Relaxed structures from a DFT study of these cases:
- a 2-atom Al cluster on Mo(110)
- a single Al adatom on Mo(110)
- a 3-atom Al cluster on Mo(110)
- a 4-atom Al cluster on Mo(110)
- a 5-atom Al cluster on Mo(110)
- a 6-atom Al cluster on Mo(110)

They can include metastable forms and reference structures, such as a clean host or a free molecule. Learned potentials proposed many of the starting structures, and made any amorphous part.

A slab (AlMo96), relaxed in r2SCAN+rVV10 with the first 48 atoms held:
97
Lattice="10.8887 -7.6995 0 7.2591 10.266 0 0 0 25.2" pbc="T T F"
Mo 7.259 -5.133 2
Mo 9.981 -5.133 2
Mo 3.63 -2.566 2
Mo 6.352 -2.566 2
Mo 9.074 -2.566 2
Mo 11.796 -2.566 2
Mo 0 0 2
Mo 2.722 0 2
Mo 5.444 0 2
Mo 8.166 0 2
Mo 10.889 0 2
Mo 13.611 0 2
Mo 1.815 2.566 2
Mo 4.537 2.566 2
Mo 7.259 2.566 2
Mo 9.981 2.566 2
Mo 12.704 2.566 2
Mo 15.426 2.566 2
Mo 3.63 5.133 2
Mo 6.352 5.133 2
Mo 9.074 5.133 2
Mo 11.796 5.133 2
Mo 5.444 7.7 2
Mo 8.166 7.7 2
Mo 9.074 -6.416 4.223
Mo 5.444 -3.85 4.223
Mo 8.166 -3.85 4.223
Mo 10.889 -3.85 4.223
Mo 1.815 -1.283 4.223
Mo 4.537 -1.283 4.223
Mo 7.259 -1.283 4.223
Mo 9.981 -1.283 4.223
Mo 12.704 -1.283 4.223
Mo 0.907 1.283 4.223
Mo 3.63 1.283 4.223
Mo 6.352 1.283 4.223
Mo 9.074 1.283 4.223
Mo 11.796 1.283 4.223
Mo 14.518 1.283 4.223
Mo 2.722 3.85 4.223
Mo 5.444 3.85 4.223
Mo 8.166 3.85 4.223
Mo 10.889 3.85 4.223
Mo 13.611 3.85 4.223
Mo 4.537 6.416 4.223
Mo 7.259 6.416 4.223
Mo 9.981 6.416 4.223
Mo 6.352 8.983 4.223
Mo 11.793 -2.567 6.449
Mo 2.722 0 6.447
Mo 8.167 -0.003 6.449
Mo 4.543 2.576 6.437
Mo 15.425 2.57 6.449
Mo 11.799 5.134 6.449
Mo 8.16 7.69 6.437
Mo 7.261 -5.131 6.457
Mo 9.99 -5.139 6.46
Mo 12.7 -5.125 6.452
Mo 6.343 -2.561 6.46
Mo 9.072 -2.569 6.456
Mo 14.516 -2.563 6.457
Mo 5.454 -0.001 6.452
Mo 10.887 -0.002 6.451
Mo 13.609 0.001 6.453
Mo 16.329 0.001 6.457
Mo 7.263 2.566 6.457
Mo 9.983 2.565 6.452
Mo 12.705 2.568 6.451
Mo 18.138 2.567 6.452
Mo 6.352 5.133 6.458
Mo 9.076 5.129 6.457
Mo 10.893 7.691 6.452
Mo 9.079 -6.413 8.592
Mo 10.887 -3.855 8.592
Mo 5.446 -3.844 8.592
Mo 8.166 -3.85 8.588
Mo 13.593 -3.833 8.592
Mo 7.255 -1.286 8.592
Mo 9.98 -1.286 8.588
Mo 12.697 -1.282 8.585
Mo 15.42 -1.279 8.592
Mo 3.669 1.34 8.575
Mo 6.373 1.272 8.593
Mo 9.076 1.278 8.585
Mo 11.796 1.284 8.582
Mo 14.516 1.289 8.585
Mo 17.219 1.295 8.592
Mo 8.172 3.846 8.592
Mo 10.895 3.849 8.585
Mo 5.448 3.855 8.572
Mo 13.613 3.852 8.588
Mo 7.256 6.412 8.572
Mo 9.999 6.4 8.592
Mo 9.034 8.927 8.575
Mo 4.52 -1.271 8.661
Mo 0.924 1.272 8.661
Al 2.723 0 10.52

A slab (AlMo96), relaxed in RPBE with the first 48 atoms held:
97
Lattice="10.9981 -7.7769 0 7.3321 10.3691 0 0 0 25.4533" pbc="T T F"
Mo 7.332 -5.185 2.02
Mo 10.081 -5.185 2.02
Mo 3.667 -2.592 2.02
Mo 6.416 -2.592 2.02
Mo 9.165 -2.592 2.02
Mo 11.915 -2.592 2.02
Mo 0 0 2.02
Mo 2.749 0 2.02
Mo 5.499 0 2.02
Mo 8.248 0 2.02
Mo 10.998 0 2.02
Mo 13.748 0 2.02
Mo 1.833 2.592 2.02
Mo 4.583 2.592 2.02
Mo 7.332 2.592 2.02
Mo 10.081 2.592 2.02
Mo 12.832 2.592 2.02
Mo 15.581 2.592 2.02
Mo 3.667 5.185 2.02
Mo 6.416 5.185 2.02
Mo 9.165 5.185 2.02
Mo 11.915 5.185 2.02
Mo 5.499 7.777 2.02
Mo 8.248 7.777 2.02
Mo 9.165 -6.481 4.265
Mo 5.499 -3.889 4.265
Mo 8.248 -3.889 4.265
Mo 10.998 -3.889 4.265
Mo 1.833 -1.296 4.265
Mo 4.583 -1.296 4.265
Mo 7.332 -1.296 4.265
Mo 10.081 -1.296 4.265
Mo 12.832 -1.296 4.265
Mo 0.916 1.296 4.265
Mo 3.667 1.296 4.265
Mo 6.416 1.296 4.265
Mo 9.165 1.296 4.265
Mo 11.915 1.296 4.265
Mo 14.664 1.296 4.265
Mo 2.749 3.889 4.265
Mo 5.499 3.889 4.265
Mo 8.248 3.889 4.265
Mo 10.998 3.889 4.265
Mo 13.748 3.889 4.265
Mo 4.583 6.48 4.265
Mo 7.332 6.48 4.265
Mo 10.081 6.48 4.265
Mo 6.416 9.073 4.265
Mo 7.334 -5.182 6.524
Mo 10.092 -5.192 6.528
Mo 12.828 -5.176 6.516
Mo 6.405 -2.585 6.528
Mo 9.163 -2.595 6.524
Mo 11.912 -2.595 6.517
Mo 14.662 -2.588 6.522
Mo 2.75 0 6.512
Mo 5.508 0 6.516
Mo 8.247 -0.004 6.518
Mo 10.996 -0.003 6.518
Mo 13.746 0.002 6.519
Mo 16.492 0.001 6.522
Mo 4.589 2.601 6.502
Mo 7.337 2.591 6.522
Mo 10.084 2.591 6.519
Mo 12.833 2.595 6.518
Mo 15.582 2.596 6.517
Mo 18.321 2.592 6.516
Mo 6.415 5.185 6.524
Mo 9.168 5.181 6.522
Mo 11.918 5.187 6.517
Mo 8.242 7.768 6.503
Mo 11.001 7.768 6.516
Mo 9.173 -6.48 8.671
Mo 5.497 -3.88 8.671
Mo 8.248 -3.888 8.666
Mo 11 -3.897 8.671
Mo 13.732 -3.873 8.67
Mo 4.56 -1.28 8.74
Mo 7.323 -1.297 8.671
Mo 10.081 -1.297 8.664
Mo 12.828 -1.294 8.666
Mo 15.576 -1.293 8.669
Mo 0.939 1.28 8.74
Mo 3.701 1.345 8.657
Mo 6.435 1.286 8.67
Mo 9.169 1.294 8.666
Mo 11.914 1.296 8.662
Mo 14.66 1.298 8.666
Mo 17.393 1.306 8.67
Mo 5.501 3.891 8.651
Mo 8.253 3.885 8.669
Mo 11.001 3.886 8.666
Mo 13.748 3.889 8.664
Mo 7.33 6.477 8.651
Mo 10.097 6.465 8.67
Mo 9.13 9.023 8.657
Al 2.748 0.001 10.65

A slab (AlMo96), relaxed in PBEsol with the first 48 atoms held:
97
Lattice="10.8412 -7.6659 0 7.2275 10.2212 0 0 0 25.0901" pbc="T T F"
Mo 7.227 -5.111 1.991
Mo 9.938 -5.111 1.991
Mo 3.614 -2.555 1.991
Mo 6.324 -2.555 1.991
Mo 9.034 -2.555 1.991
Mo 11.745 -2.555 1.991
Mo 0 0 1.991
Mo 2.71 0 1.991
Mo 5.42 0 1.991
Mo 8.13 0 1.991
Mo 10.841 0 1.991
Mo 13.552 0 1.991
Mo 1.807 2.555 1.991
Mo 4.517 2.555 1.991
Mo 7.227 2.555 1.991
Mo 9.937 2.555 1.991
Mo 12.649 2.555 1.991
Mo 15.359 2.555 1.991
Mo 3.614 5.111 1.991
Mo 6.324 5.111 1.991
Mo 9.035 5.111 1.991
Mo 11.745 5.111 1.991
Mo 5.42 7.666 1.991
Mo 8.13 7.666 1.991
Mo 9.034 -6.388 4.205
Mo 5.42 -3.833 4.205
Mo 8.13 -3.833 4.205
Mo 10.841 -3.833 4.205
Mo 1.807 -1.277 4.205
Mo 4.517 -1.277 4.205
Mo 7.227 -1.278 4.205
Mo 9.938 -1.278 4.205
Mo 12.649 -1.277 4.205
Mo 0.903 1.277 4.205
Mo 3.614 1.277 4.205
Mo 6.324 1.277 4.205
Mo 9.034 1.277 4.205
Mo 11.745 1.277 4.205
Mo 14.455 1.277 4.205
Mo 2.71 3.833 4.205
Mo 5.42 3.833 4.205
Mo 8.13 3.833 4.205
Mo 10.841 3.833 4.205
Mo 13.552 3.833 4.205
Mo 4.517 6.388 4.205
Mo 7.227 6.388 4.205
Mo 9.938 6.388 4.205
Mo 6.324 8.944 4.205
Mo 7.23 -5.107 6.425
Mo 9.946 -5.117 6.43
Mo 12.643 -5.102 6.42
Mo 9.032 -2.559 6.425
Mo 11.741 -2.557 6.42
Mo 14.452 -2.553 6.425
Mo 6.316 -2.55 6.43
Mo 2.71 0 6.415
Mo 5.43 -0.002 6.42
Mo 8.131 -0.004 6.42
Mo 10.84 -0.002 6.42
Mo 13.55 0.001 6.421
Mo 16.258 0.002 6.425
Mo 4.522 2.563 6.406
Mo 7.231 2.554 6.425
Mo 9.939 2.554 6.421
Mo 12.649 2.557 6.42
Mo 15.359 2.559 6.42
Mo 18.059 2.557 6.42
Mo 6.324 5.111 6.427
Mo 9.037 5.108 6.425
Mo 11.748 5.112 6.42
Mo 8.126 7.659 6.406
Mo 10.846 7.657 6.42
Mo 9.04 -6.387 8.549
Mo 5.42 -3.827 8.55
Mo 8.131 -3.833 8.544
Mo 10.842 -3.839 8.549
Mo 13.535 -3.817 8.549
Mo 7.222 -1.279 8.549
Mo 9.936 -1.28 8.541
Mo 12.644 -1.277 8.542
Mo 15.354 -1.275 8.545
Mo 3.651 1.331 8.529
Mo 6.345 1.267 8.549
Mo 9.037 1.275 8.542
Mo 11.745 1.278 8.537
Mo 14.453 1.281 8.542
Mo 17.144 1.288 8.549
Mo 5.423 3.837 8.528
Mo 8.135 3.83 8.545
Mo 10.845 3.832 8.542
Mo 13.553 3.835 8.541
Mo 7.225 6.385 8.528
Mo 9.955 6.372 8.549
Mo 8.997 8.891 8.529
Mo 4.5 -1.265 8.612
Mo 0.921 1.265 8.612
Al 2.71 0 10.488

A slab (Al2Mo96), relaxed in r2SCAN+rVV10 with the first 48 atoms held:
98
Lattice="10.8887 -7.6995 0 7.2591 10.266 0 0 0 25.2" pbc="T T F"
Mo 7.259 -5.133 2
Mo 9.981 -5.133 2
Mo 3.63 -2.566 2
Mo 6.352 -2.566 2
Mo 9.074 -2.566 2
Mo 11.796 -2.566 2
Mo 0 0 2
Mo 2.722 0 2
Mo 5.444 0 2
Mo 8.166 0 2
Mo 10.889 0 2
Mo 13.611 0 2
Mo 1.815 2.566 2
Mo 4.537 2.566 2
Mo 7.259 2.566 2
Mo 9.981 2.566 2
Mo 12.704 2.566 2
Mo 15.426 2.566 2
Mo 3.63 5.133 2
Mo 6.352 5.133 2
Mo 9.074 5.133 2
Mo 11.796 5.133 2
Mo 5.444 7.7 2
Mo 8.166 7.7 2
Mo 9.074 -6.416 4.223
Mo 5.444 -3.85 4.223
Mo 8.166 -3.85 4.223
Mo 10.889 -3.85 4.223
Mo 1.815 -1.283 4.223
Mo 4.537 -1.283 4.223
Mo 7.259 -1.283 4.223
Mo 9.981 -1.283 4.223
Mo 12.704 -1.283 4.223
Mo 0.907 1.283 4.223
Mo 3.63 1.283 4.223
Mo 6.352 1.283 4.223
Mo 9.074 1.283 4.223
Mo 11.796 1.283 4.223
Mo 14.518 1.283 4.223
Mo 2.722 3.85 4.223
Mo 5.444 3.85 4.223
Mo 8.166 3.85 4.223
Mo 10.889 3.85 4.223
Mo 13.611 3.85 4.223
Mo 4.537 6.416 4.223
Mo 7.259 6.416 4.223
Mo 9.981 6.416 4.223
Mo 6.352 8.983 4.223
Mo 9.079 -2.563 6.446
Mo 5.434 -0.017 6.43
Mo 4.531 2.557 6.448
Mo 7.26 2.563 6.445
Mo 15.421 2.563 6.446
Mo 6.35 5.136 6.445
Mo 9.08 5.143 6.448
Mo 8.177 7.717 6.431
Mo 10.882 -7.696 6.451
Mo 7.261 -5.136 6.452
Mo 9.979 -5.131 6.452
Mo 12.698 -5.127 6.454
Mo 6.358 -2.57 6.451
Mo 11.797 -2.56 6.453
Mo 2.719 0.006 6.457
Mo 8.173 -0.004 6.454
Mo 10.88 0.008 6.466
Mo 13.619 -0.008 6.466
Mo 16.327 0.004 6.454
Mo 9.978 2.569 6.463
Mo 12.702 2.561 6.453
Mo 3.633 5.131 6.462
Mo 11.802 5.127 6.454
Mo 10.892 7.694 6.458
Mo 11.787 -6.408 8.591
Mo 8.169 -3.846 8.582
Mo 10.88 -3.849 8.586
Mo 13.576 -3.843 8.596
Mo 4.545 -1.283 8.569
Mo 7.283 -1.299 8.589
Mo 9.977 -1.266 8.589
Mo 12.71 -1.292 8.593
Mo 6.318 1.222 8.573
Mo 3.595 1.279 8.586
Mo 11.788 1.291 8.592
Mo 14.522 1.266 8.589
Mo 17.216 1.299 8.589
Mo 5.387 3.768 8.625
Mo 10.924 3.843 8.596
Mo 13.619 3.848 8.586
Mo 16.33 3.847 8.582
Mo 8.224 3.932 8.625
Mo 10.015 6.42 8.587
Mo 12.713 6.407 8.591
Mo 7.292 6.477 8.574
Mo 9.065 8.981 8.569
Mo 9.047 1.311 8.676
Mo 4.564 6.388 8.676
Al 7.172 2.561 10.57
Al 6.44 5.136 10.57

A slab (Al2Mo96), relaxed in RPBE with the first 48 atoms held:
98
Lattice="10.9981 -7.7769 0 7.3321 10.3691 0 0 0 25.4533" pbc="T T F"
Mo 7.332 -5.185 2.02
Mo 10.081 -5.185 2.02
Mo 3.667 -2.592 2.02
Mo 6.416 -2.592 2.02
Mo 9.165 -2.592 2.02
Mo 11.915 -2.592 2.02
Mo 0 0 2.02
Mo 2.749 0 2.02
Mo 5.499 0 2.02
Mo 8.248 0 2.02
Mo 10.998 0 2.02
Mo 13.748 0 2.02
Mo 1.833 2.592 2.02
Mo 4.583 2.592 2.02
Mo 7.332 2.592 2.02
Mo 10.081 2.592 2.02
Mo 12.832 2.592 2.02
Mo 15.581 2.592 2.02
Mo 3.667 5.185 2.02
Mo 6.416 5.185 2.02
Mo 9.165 5.185 2.02
Mo 11.915 5.185 2.02
Mo 5.499 7.777 2.02
Mo 8.248 7.777 2.02
Mo 9.165 -6.481 4.265
Mo 5.499 -3.889 4.265
Mo 8.248 -3.889 4.265
Mo 10.998 -3.889 4.265
Mo 1.833 -1.296 4.265
Mo 4.583 -1.296 4.265
Mo 7.332 -1.296 4.265
Mo 10.081 -1.296 4.265
Mo 12.832 -1.296 4.265
Mo 0.916 1.296 4.265
Mo 3.667 1.296 4.265
Mo 6.416 1.296 4.265
Mo 9.165 1.296 4.265
Mo 11.915 1.296 4.265
Mo 14.664 1.296 4.265
Mo 2.749 3.889 4.265
Mo 5.499 3.889 4.265
Mo 8.248 3.889 4.265
Mo 10.998 3.889 4.265
Mo 13.748 3.889 4.265
Mo 4.583 6.48 4.265
Mo 7.332 6.48 4.265
Mo 10.081 6.48 4.265
Mo 6.416 9.073 4.265
Mo 10.992 -7.772 6.518
Mo 10.079 -5.181 6.518
Mo 12.826 -5.179 6.521
Mo 6.422 -2.597 6.518
Mo 9.17 -2.587 6.515
Mo 11.919 -2.586 6.524
Mo 2.746 0.005 6.523
Mo 5.49 -0.018 6.494
Mo 8.254 -0.003 6.52
Mo 10.988 0.01 6.535
Mo 13.757 -0.01 6.535
Mo 16.492 0.003 6.52
Mo 4.578 2.58 6.509
Mo 7.335 2.588 6.506
Mo 10.076 2.598 6.529
Mo 12.827 2.586 6.524
Mo 15.576 2.587 6.516
Mo 3.671 5.179 6.529
Mo 6.413 5.189 6.506
Mo 9.17 5.196 6.509
Mo 11.92 5.179 6.521
Mo 14.667 5.181 6.518
Mo 8.258 7.795 6.493
Mo 11.001 7.772 6.523
Mo 4.592 -1.293 8.647
Mo 9.156 9.071 8.647
Mo 11.905 -6.474 8.668
Mo 5.509 -3.895 8.668
Mo 8.252 -3.887 8.663
Mo 10.991 -3.889 8.665
Mo 13.722 -3.886 8.676
Mo 7.351 -1.308 8.669
Mo 10.073 -1.277 8.668
Mo 12.845 -1.305 8.669
Mo 6.388 1.246 8.659
Mo 3.639 1.295 8.662
Mo 11.902 1.306 8.669
Mo 14.673 1.278 8.668
Mo 17.396 1.308 8.669
Mo 5.45 3.802 8.701
Mo 11.024 3.886 8.676
Mo 13.755 3.889 8.665
Mo 16.493 3.887 8.663
Mo 8.298 3.974 8.701
Mo 7.36 6.531 8.658
Mo 10.108 6.482 8.661
Mo 9.129 1.329 8.76
Mo 4.618 6.449 8.759
Al 7.264 2.589 10.699
Al 6.481 5.19 10.699

A slab (Al2Mo96), relaxed in PBEsol with the first 48 atoms held:
98
Lattice="10.8412 -7.6659 0 7.2275 10.2212 0 0 0 25.0901" pbc="T T F"
Mo 7.227 -5.111 1.991
Mo 9.938 -5.111 1.991
Mo 3.614 -2.555 1.991
Mo 6.324 -2.555 1.991
Mo 9.034 -2.555 1.991
Mo 11.745 -2.555 1.991
Mo 0 0 1.991
Mo 2.71 0 1.991
Mo 5.42 0 1.991
Mo 8.13 0 1.991
Mo 10.841 0 1.991
Mo 13.552 0 1.991
Mo 1.807 2.555 1.991
Mo 4.517 2.555 1.991
Mo 7.227 2.555 1.991
Mo 9.937 2.555 1.991
Mo 12.649 2.555 1.991
Mo 15.359 2.555 1.991
Mo 3.614 5.111 1.991
Mo 6.324 5.111 1.991
Mo 9.035 5.111 1.991
Mo 11.745 5.111 1.991
Mo 5.42 7.666 1.991
Mo 8.13 7.666 1.991
Mo 9.034 -6.388 4.205
Mo 5.42 -3.833 4.205
Mo 8.13 -3.833 4.205
Mo 10.841 -3.833 4.205
Mo 1.807 -1.277 4.205
Mo 4.517 -1.277 4.205
Mo 7.227 -1.278 4.205
Mo 9.938 -1.278 4.205
Mo 12.649 -1.277 4.205
Mo 0.903 1.277 4.205
Mo 3.614 1.277 4.205
Mo 6.324 1.277 4.205
Mo 9.034 1.277 4.205
Mo 11.745 1.277 4.205
Mo 14.455 1.277 4.205
Mo 2.71 3.833 4.205
Mo 5.42 3.833 4.205
Mo 8.13 3.833 4.205
Mo 10.841 3.833 4.205
Mo 13.552 3.833 4.205
Mo 4.517 6.388 4.205
Mo 7.227 6.388 4.205
Mo 9.938 6.388 4.205
Mo 6.324 8.944 4.205
Mo 9.936 -5.108 6.42
Mo 12.644 -5.104 6.424
Mo 6.331 -2.558 6.421
Mo 9.039 -2.551 6.416
Mo 11.748 -2.549 6.423
Mo 2.708 0.006 6.426
Mo 5.413 -0.016 6.397
Mo 8.139 -0.003 6.424
Mo 10.834 0.008 6.434
Mo 13.559 -0.008 6.434
Mo 16.254 0.003 6.424
Mo 4.512 2.546 6.414
Mo 12.645 2.549 6.423
Mo 7.23 2.552 6.412
Mo 9.934 2.558 6.433
Mo 15.353 2.551 6.416
Mo 18.062 2.558 6.421
Mo 3.617 5.107 6.434
Mo 6.321 5.114 6.412
Mo 9.04 5.119 6.414
Mo 11.749 5.104 6.424
Mo 14.456 5.108 6.42
Mo 8.139 7.682 6.397
Mo 10.844 7.66 6.426
Mo 11.736 -6.382 8.544
Mo 5.429 -3.839 8.544
Mo 8.133 -3.831 8.538
Mo 10.835 -3.833 8.541
Mo 4.525 -1.276 8.525
Mo 7.248 -1.293 8.548
Mo 9.932 -1.261 8.545
Mo 12.658 -1.286 8.548
Mo 6.294 1.218 8.527
Mo 3.583 1.276 8.542
Mo 11.734 1.285 8.548
Mo 14.46 1.261 8.545
Mo 17.145 1.293 8.548
Mo 13.557 3.832 8.541
Mo 16.259 3.831 8.538
Mo 7.258 6.448 8.527
Mo 9.968 6.389 8.542
Mo 9.027 8.942 8.525
Mo 13.521 -3.829 8.556
Mo 9.006 1.305 8.63
Mo 5.369 3.752 8.575
Mo 10.872 3.829 8.556
Mo 8.182 3.914 8.575
Mo 4.546 6.361 8.63
Al 7.158 2.541 10.535
Al 6.393 5.125 10.535

A slab (Al3Mo96), relaxed in r2SCAN+rVV10 with the first 48 atoms held:
99
Lattice="10.8887 -7.6995 0 7.2591 10.266 0 0 0 25.2" pbc="T T F"
Mo 7.259 -5.133 2
Mo 9.981 -5.133 2
Mo 3.63 -2.566 2
Mo 6.352 -2.566 2
Mo 9.074 -2.566 2
Mo 11.796 -2.566 2
Mo 0 0 2
Mo 2.722 0 2
Mo 5.444 0 2
Mo 8.166 0 2
Mo 10.889 0 2
Mo 13.611 0 2
Mo 1.815 2.566 2
Mo 4.537 2.566 2
Mo 7.259 2.566 2
Mo 9.981 2.566 2
Mo 12.704 2.566 2
Mo 15.426 2.566 2
Mo 3.63 5.133 2
Mo 6.352 5.133 2
Mo 9.074 5.133 2
Mo 11.796 5.133 2
Mo 5.444 7.7 2
Mo 8.166 7.7 2
Mo 9.074 -6.416 4.223
Mo 5.444 -3.85 4.223
Mo 8.166 -3.85 4.223
Mo 10.889 -3.85 4.223
Mo 1.815 -1.283 4.223
Mo 4.537 -1.283 4.223
Mo 7.259 -1.283 4.223
Mo 9.981 -1.283 4.223
Mo 12.704 -1.283 4.223
Mo 0.907 1.283 4.223
Mo 3.63 1.283 4.223
Mo 6.352 1.283 4.223
Mo 9.074 1.283 4.223
Mo 11.796 1.283 4.223
Mo 14.518 1.283 4.223
Mo 2.722 3.85 4.223
Mo 5.444 3.85 4.223
Mo 8.166 3.85 4.223
Mo 10.889 3.85 4.223
Mo 13.611 3.85 4.223
Mo 4.537 6.416 4.223
Mo 7.259 6.416 4.223
Mo 9.981 6.416 4.223
Mo 6.352 8.983 4.223
Mo 9.976 -5.148 6.437
Mo 9.063 -2.584 6.443
Mo 11.787 -2.572 6.435
Mo 2.726 0.002 6.447
Mo 10.878 0.008 6.434
Mo 13.613 0.01 6.435
Mo 12.716 2.583 6.443
Mo 15.438 2.576 6.437
Mo 3.639 5.126 6.447
Mo 8.166 7.695 6.447
Mo 7.255 -5.13 6.463
Mo 3.628 -2.565 6.451
Mo 6.346 -2.562 6.454
Mo 0.005 -0.004 6.452
Mo 5.445 0.006 6.45
Mo 8.169 -0.003 6.467
Mo 1.822 2.564 6.463
Mo 4.532 2.573 6.461
Mo 7.266 2.562 6.467
Mo 9.985 2.565 6.466
Mo 6.343 5.135 6.461
Mo 9.068 5.13 6.45
Mo 11.79 5.136 6.454
Mo 5.449 7.694 6.463
Mo 12.709 -1.287 8.515
Mo 9.074 -6.416 8.56
Mo 10.876 -3.898 8.599
Mo 5.433 -3.841 8.591
Mo 8.149 -3.84 8.588
Mo 9.938 -1.353 8.645
Mo 1.818 -1.286 8.587
Mo 4.532 -1.28 8.585
Mo 7.229 -1.268 8.591
Mo 0.934 1.266 8.597
Mo 3.626 1.282 8.59
Mo 6.366 1.284 8.589
Mo 11.847 1.347 8.644
Mo 14.56 1.311 8.599
Mo 8.17 3.836 8.589
Mo 5.415 3.871 8.595
Mo 10.864 3.873 8.591
Mo 13.596 3.862 8.588
Mo 7.259 6.419 8.59
Mo 9.977 6.42 8.585
Mo 6.377 8.963 8.597
Mo 13.593 -3.861 8.657
Mo 15.431 -1.262 8.658
Mo 9.094 1.269 8.664
Al 11.704 -2.452 10.603
Al 13.472 0.048 10.603
Al 10.822 0.047 10.676

A slab (Al3Mo96), relaxed in r2SCAN+rVV10 with the first 48 atoms held:
99
Lattice="10.8887 -7.6995 0 7.2591 10.266 0 0 0 25.2" pbc="T T F"
Mo 7.259 -5.133 2
Mo 9.981 -5.133 2
Mo 3.63 -2.566 2
Mo 6.352 -2.566 2
Mo 9.074 -2.566 2
Mo 11.796 -2.566 2
Mo 0 0 2
Mo 2.722 0 2
Mo 5.444 0 2
Mo 8.166 0 2
Mo 10.889 0 2
Mo 13.611 0 2
Mo 1.815 2.566 2
Mo 4.537 2.566 2
Mo 7.259 2.566 2
Mo 9.981 2.566 2
Mo 12.704 2.566 2
Mo 15.426 2.566 2
Mo 3.63 5.133 2
Mo 6.352 5.133 2
Mo 9.074 5.133 2
Mo 11.796 5.133 2
Mo 5.444 7.7 2
Mo 8.166 7.7 2
Mo 9.074 -6.416 4.223
Mo 5.444 -3.85 4.223
Mo 8.166 -3.85 4.223
Mo 10.889 -3.85 4.223
Mo 1.815 -1.283 4.223
Mo 4.537 -1.283 4.223
Mo 7.259 -1.283 4.223
Mo 9.981 -1.283 4.223
Mo 12.704 -1.283 4.223
Mo 0.907 1.283 4.223
Mo 3.63 1.283 4.223
Mo 6.352 1.283 4.223
Mo 9.074 1.283 4.223
Mo 11.796 1.283 4.223
Mo 14.518 1.283 4.223
Mo 2.722 3.85 4.223
Mo 5.444 3.85 4.223
Mo 8.166 3.85 4.223
Mo 10.889 3.85 4.223
Mo 13.611 3.85 4.223
Mo 4.537 6.416 4.223
Mo 7.259 6.416 4.223
Mo 9.981 6.416 4.223
Mo 6.352 8.983 4.223
Mo 7.264 -5.133 6.446
Mo 6.352 -2.566 6.437
Mo 5.439 0 6.446
Mo 8.176 0.016 6.442
Mo 13.616 -0.004 6.449
Mo 12.696 2.549 6.425
Mo 7.266 2.584 6.426
Mo 3.627 5.13 6.449
Mo 6.347 5.137 6.449
Mo 11.786 5.117 6.442
Mo 5.446 7.703 6.449
Mo 10.879 -7.687 6.466
Mo 9.978 -5.127 6.469
Mo 9.071 -2.555 6.453
Mo 11.8 -2.574 6.456
Mo 2.725 -0.006 6.469
Mo 10.892 -0.01 6.455
Mo 1.825 2.554 6.466
Mo 4.532 2.57 6.453
Mo 9.981 2.566 6.459
Mo 15.431 2.563 6.452
Mo 9.07 5.143 6.455
Mo 8.162 7.707 6.456
Mo 10.892 7.688 6.453
Mo 10.915 -3.85 8.595
Mo 8.205 -3.753 8.637
Mo 4.499 -1.379 8.637
Mo 10.028 -1.278 8.59
Mo 12.713 -1.286 8.593
Mo 7.316 -1.198 8.613
Mo 0.908 1.284 8.6
Mo 6.377 1.343 8.575
Mo 9.095 1.281 8.586
Mo 11.808 1.28 8.572
Mo 14.538 1.276 8.585
Mo 17.229 1.301 8.589
Mo 2.734 3.833 8.589
Mo 13.587 3.791 8.575
Mo 5.425 3.858 8.585
Mo 8.155 3.854 8.572
Mo 10.869 3.853 8.586
Mo 12.647 6.333 8.614
Mo 4.537 6.417 8.578
Mo 7.25 6.419 8.593
Mo 9.935 6.412 8.59
Mo 9.049 8.985 8.595
Mo 9.042 -6.378 8.68
Mo 3.662 1.247 8.68
Al 6.351 -2.566 10.615
Al 5.552 -0.008 10.588
Al 14.411 5.143 10.588
